Relaxed structures: P4/mmm TaRu(101) on P2/c ZnWO4(010)

5 cells of TaRu(101) on 3 of ZnWO4(010), with [10-1] along [100]; the film is strained by +2.6% and −3.2% in the plane and +0.5% along its normal. The learned potential PET-MAD placed the film on the substrate, for up to three pairs of terminations. DFT then relaxed up to 6 Å on each side of the interface, with the rest of the substrate held and the rest of the film rigid, and the same atoms of each slab alone.

The interface (96 O, 30 Ru, 30 Ta, 24 W and 24 Zn atoms), relaxed in r2SCAN+rVV10:
204
Lattice="4.661 0 0 0.1235 14.7244 0 0 0 48" pbc="T T F"
O 3.482 2.785 6.676
O 1.23 4.588 6.677
O 3.523 7.693 6.676
O 1.271 9.496 6.677
O 3.564 12.601 6.676
O 1.312 14.404 6.677
Zn 4.665 1.235 7.212
Zn 4.707 6.143 7.212
Zn 4.748 11.051 7.212
W 2.355 3.686 7.722
W 2.396 8.594 7.722
W 2.437 13.502 7.722
O 3.361 0.275 8.249
O 1.313 2.186 8.249
O 3.403 5.183 8.249
O 1.354 7.095 8.249
O 3.444 10.091 8.249
O 1.396 12.003 8.249
O 3.366 2.75 9.428
O 1.351 4.616 9.426
O 3.407 7.658 9.428
O 1.393 9.524 9.426
O 3.448 12.566 9.428
O 1.434 14.432 9.426
W 2.34 1.228 9.898
W 2.381 6.137 9.898
W 2.423 11.045 9.898
Zn 4.691 3.682 10.642
Zn 4.732 8.59 10.642
Zn 4.773 13.498 10.642
O 3.53 0.474 10.995
O 1.146 1.979 10.994
O 3.571 5.383 10.995
O 1.187 6.887 10.994
O 3.612 10.291 10.995
O 1.228 11.795 10.994
O 3.552 2.93 12.371
O 1.171 4.432 12.371
O 3.593 7.838 12.371
O 1.212 9.341 12.371
O 3.634 12.746 12.371
O 1.253 14.249 12.371
Zn 0.01 1.227 12.69
Zn 0.051 6.135 12.69
Zn 0.093 11.043 12.69
W 2.361 3.681 13.482
W 2.402 8.589 13.482
W 2.444 13.497 13.482
O 3.347 0.316 13.922
O 1.334 2.138 13.922
O 3.389 5.224 13.922
O 1.375 7.046 13.922
O 3.43 10.133 13.922
O 1.417 11.954 13.922
O 3.368 2.77 15.121
O 1.355 4.592 15.121
O 3.409 7.678 15.121
O 1.396 9.5 15.121
O 3.45 12.587 15.121
O 1.437 14.408 15.121
W 2.341 1.227 15.561
W 2.382 6.135 15.561
W 2.423 11.043 15.561
Zn 0.031 3.681 16.353
Zn 0.072 8.589 16.353
Zn 0.113 13.497 16.353
O 3.531 0.476 16.672
O 1.151 1.978 16.672
O 3.572 5.384 16.672
O 1.192 6.886 16.672
O 3.613 10.292 16.672
O 1.233 11.794 16.672
O 3.552 2.93 18.06
O 1.171 4.432 18.06
O 3.593 7.838 18.06
O 1.212 9.341 18.06
O 3.634 12.746 18.06
O 1.253 14.249 18.06
Zn 0.01 1.227 18.379
Zn 0.051 6.135 18.379
Zn 0.093 11.043 18.379
W 2.361 3.681 19.171
W 2.402 8.589 19.171
W 2.444 13.497 19.171
O 3.347 0.316 19.611
O 1.334 2.138 19.611
O 3.389 5.224 19.611
O 1.375 7.046 19.611
O 3.43 10.133 19.611
O 1.417 11.954 19.611
O 3.368 2.77 20.81
O 1.355 4.592 20.81
O 3.409 7.678 20.81
O 1.396 9.5 20.81
O 3.45 12.587 20.81
O 1.437 14.408 20.81
W 2.341 1.227 21.25
W 2.382 6.135 21.25
W 2.423 11.043 21.25
Zn 0.031 3.681 22.042
Zn 0.072 8.589 22.042
Zn 0.113 13.497 22.042
O 3.531 0.476 22.361
O 1.151 1.978 22.361
O 3.572 5.384 22.361
O 1.192 6.886 22.361
O 3.613 10.292 22.361
O 1.233 11.794 22.361
O 1.178 4.44 23.729
O 3.591 7.85 23.735
O 3.593 12.717 23.717
O 3.532 2.911 23.765
O 1.225 9.369 23.761
O 1.236 14.234 23.78
Zn 0.011 1.194 24.039
Zn 0.051 6.154 24.043
Zn 4.75 11.062 24.074
W 2.346 3.691 24.856
W 2.422 8.62 24.861
W 2.444 13.445 24.883
O 3.342 0.298 25.291
O 1.3 2.154 25.308
O 3.418 5.206 25.28
O 1.366 7.069 25.295
O 3.437 10.144 25.325
O 1.354 11.958 25.39
O 3.547 7.637 26.439
O 3.438 12.671 26.449
O 3.396 2.766 26.517
O 1.284 4.621 26.47
O 1.434 9.439 26.529
O 1.37 14.415 26.511
W 2.343 1.229 26.811
W 2.388 6.16 26.805
W 2.411 11.007 26.939
Zn 4.76 13.473 27.711
Zn 0.078 3.663 27.83
Zn 4.714 8.594 27.829
O 3.936 10.577 27.884
O 1.238 1.886 28.117
O 3.325 5.239 28.104
O 1.609 7.097 28.184
O 3.284 0.429 28.274
O 1.943 12.236 28.492
Ta 2.8 10.612 29.687
Ta 2.827 13.605 29.84
Ta 2.626 1.865 29.864
Ta 2.877 4.77 30.024
Ta 2.67 7.719 29.972
Ru 0.396 12.216 30.087
Ru 0.377 0.423 30.241
Ru 0.45 9.198 30.305
Ru 0.505 3.343 30.365
Ru 0.464 6.281 30.372
Ru 2.744 12.156 32.036
Ru 2.617 0.377 32.108
Ru 2.774 3.299 32.338
Ru 2.778 9.23 32.261
Ta 0.457 10.773 32.315
Ta 0.452 13.613 32.27
Ta 0.39 1.756 32.39
Ta 0.503 4.777 32.376
Ru 2.826 6.269 32.357
Ta 0.491 7.785 32.356
Ta 3.118 13.621 34.447
Ta 3.022 10.778 34.516
Ru 0.696 0.357 34.641
Ta 2.944 1.76 34.551
Ru 0.59 3.309 34.575
Ta 2.913 4.773 34.61
Ru 0.569 6.282 34.554
Ta 2.925 7.805 34.593
Ru 0.631 9.246 34.559
Ru 0.807 12.183 34.638
Ru 3.065 0.383 36.81
Ta 0.747 1.855 36.81
Ru 3.089 3.327 36.81
Ta 0.771 4.8 36.81
Ru 3.114 6.272 36.81
Ta 0.796 7.745 36.81
Ru 3.139 9.217 36.81
Ta 0.821 10.69 36.81
Ru 3.163 12.162 36.81
Ta 0.845 13.634 36.81
Ta 3.518 1.848 39.091
Ta 3.543 4.793 39.091
Ta 3.567 7.737 39.091
Ta 3.592 10.682 39.091
Ta 3.617 13.627 39.091
Ru 1.225 0.385 39.163
Ru 1.249 3.33 39.163
Ru 1.274 6.275 39.163
Ru 1.299 9.22 39.163
Ru 1.323 12.164 39.163
Ru 3.555 0.378 41.16
Ru 3.58 3.323 41.16
Ru 3.605 6.268 41.16
Ru 3.63 9.213 41.16
Ru 3.654 12.158 41.16
Ta 1.211 1.854 41.368
Ta 1.235 4.799 41.368
Ta 1.26 7.744 41.368
Ta 1.285 10.689 41.368
Ta 1.31 13.634 41.368

The strained slab of P4/mmm TaRu(101) alone (30 Ru and 30 Ta atoms), relaxed in r2SCAN+rVV10:
60
Lattice="4.661 0 0 0.1235 14.7244 0 0 0 25.6" pbc="T T F"
Ta 2.761 1.834 7.135
Ta 2.785 4.779 7.135
Ta 2.81 7.723 7.135
Ta 2.835 10.668 7.135
Ta 2.86 13.613 7.135
Ru 0.43 0.361 7.302
Ru 0.455 3.306 7.302
Ru 0.48 6.25 7.302
Ru 0.504 9.195 7.302
Ru 0.529 12.14 7.302
Ru 2.749 0.361 9.391
Ta 0.43 1.834 9.374
Ru 2.774 3.306 9.391
Ta 0.455 4.779 9.374
Ru 2.799 6.251 9.391
Ta 0.48 7.723 9.374
Ru 2.823 9.196 9.391
Ta 0.504 10.668 9.374
Ru 2.848 12.141 9.391
Ta 0.529 13.613 9.374
Ru 0.416 0.359 11.565
Ru 0.44 3.304 11.565
Ru 0.465 6.249 11.565
Ru 0.49 9.194 11.565
Ru 0.515 12.139 11.565
Ta 2.787 1.837 11.709
Ta 2.812 4.782 11.708
Ta 2.837 7.726 11.709
Ta 2.861 10.672 11.709
Ta 2.886 13.617 11.708
Ru 3.186 0.353 13.912
Ta 0.868 1.825 13.912
Ru 3.211 3.298 13.912
Ta 0.893 4.77 13.912
Ru 3.236 6.243 13.912
Ta 0.918 7.715 13.912
Ru 3.26 9.188 13.912
Ta 0.942 10.66 13.912
Ru 3.285 12.133 13.912
Ta 0.967 13.605 13.912
Ta 3.64 1.818 16.192
Ta 3.664 4.763 16.192
Ta 3.689 7.708 16.192
Ta 3.714 10.653 16.192
Ta 3.738 13.598 16.192
Ru 1.346 0.355 16.264
Ru 1.371 3.3 16.264
Ru 1.396 6.245 16.264
Ru 1.42 9.19 16.264
Ru 1.445 12.135 16.264
Ru 3.677 0.349 18.261
Ru 3.702 3.294 18.261
Ru 3.727 6.239 18.261
Ru 3.751 9.184 18.261
Ru 3.776 12.128 18.261
Ta 1.332 1.825 18.469
Ta 1.357 4.77 18.469
Ta 1.382 7.714 18.469
Ta 1.407 10.659 18.469
Ta 1.431 13.604 18.469
